Relaxed crystal structures

Ba3La2Sb2Se3 (R3m), relaxed in r2SCAN+rVV10:
{"group": "R3m", "cell": {"a": 4.652, "c": 57.17}, "sites": [["La", "3a", 0, 0, 0], ["Sb", "3a", 0, 0, 0.6969], ["La", "3a", 0, 0, 0.3992], ["Sb", "3a", 0, 0, 0.0958], ["Ba", "3a", 0, 0, 0.8007], ["Se", "3a", 0, 0, 0.5023], ["Ba", "3a", 0, 0, 0.2009], ["Se", "3a", 0, 0, 0.9028], ["Ba", "3a", 0, 0, 0.6013], ["Se", "3a", 0, 0, 0.303]]}

Ba3Ac2Sb2Se3 (R3m), relaxed in r2SCAN+rVV10:
{"group": "R3m", "cell": {"a": 4.738, "c": 57.747}, "sites": [["Ac", "3a", 0, 0, 0], ["Sb", "3a", 0, 0, 0.6982], ["Ac", "3a", 0, 0, 0.4021], ["Sb", "3a", 0, 0, 0.1001], ["Ba", "3a", 0, 0, 0.8038], ["Se", "3a", 0, 0, 0.5048], ["Ba", "3a", 0, 0, 0.2021], ["Se", "3a", 0, 0, 0.9034], ["Ba", "3a", 0, 0, 0.6006], ["Se", "3a", 0, 0, 0.3017]]}

RaBa2Ac2Sb2Se2S (R3m), relaxed in r2SCAN+rVV10:
{"group": "R3m", "cell": {"a": 4.733, "c": 57.718}, "sites": [["Ac", "3a", 0, 0, 0], ["Sb", "3a", 0, 0, 0.6983], ["Ac", "3a", 0, 0, 0.4022], ["Sb", "3a", 0, 0, 0.1003], ["Ra", "3a", 0, 0, 0.806], ["Se", "3a", 0, 0, 0.5092], ["Ba", "3a", 0, 0, 0.2065], ["Se", "3a", 0, 0, 0.9079], ["Ba", "3a", 0, 0, 0.6051], ["S", "3a", 0, 0, 0.3042]]}

Ba3LaAcSb2Se3 (R3m), relaxed in r2SCAN+rVV10:
{"group": "R3m", "cell": {"a": 4.697, "c": 57.419}, "sites": [["Ac", "3a", 0, 0, 0], ["Sb", "3a", 0, 0, 0.6988], ["La", "3a", 0, 0, 0.4004], ["Sb", "3a", 0, 0, 0.0965], ["Ba", "3a", 0, 0, 0.801], ["Se", "3a", 0, 0, 0.5023], ["Ba", "3a", 0, 0, 0.2002], ["Se", "3a", 0, 0, 0.9018], ["Ba", "3a", 0, 0, 0.5997], ["Se", "3a", 0, 0, 0.3012]]}

RaBa2Ac2Sb2Se3 (R3m), relaxed in r2SCAN+rVV10:
{"group": "R3m", "cell": {"a": 4.761, "c": 58.174}, "sites": [["Ac", "3a", 0, 0, 0], ["Sb", "3a", 0, 0, 0.6978], ["Ac", "3a", 0, 0, 0.4013], ["Sb", "3a", 0, 0, 0.0989], ["Ra", "3a", 0, 0, 0.8041], ["Se", "3a", 0, 0, 0.5069], ["Ba", "3a", 0, 0, 0.2038], ["Se", "3a", 0, 0, 0.9046], ["Ba", "3a", 0, 0, 0.6015], ["Se", "3a", 0, 0, 0.3021]]}

Ba4ThSb2Se3 (R3m), relaxed in r2SCAN+rVV10:
{"group": "R3m", "cell": {"a": 4.636, "c": 59.501}, "sites": [["Th", "3a", 0, 0, 0], ["Sb", "3a", 0, 0, 0.3635], ["Ba", "3a", 0, 0, 0.0701], ["Se", "3a", 0, 0, 0.7688], ["Ba", "3a", 0, 0, 0.468], ["Se", "3a", 0, 0, 0.1679], ["Ba", "3a", 0, 0, 0.5348], ["Se", "3a", 0, 0, 0.9004], ["Ba", "3a", 0, 0, 0.266], ["Sb", "3a", 0, 0, 0.6373]]}
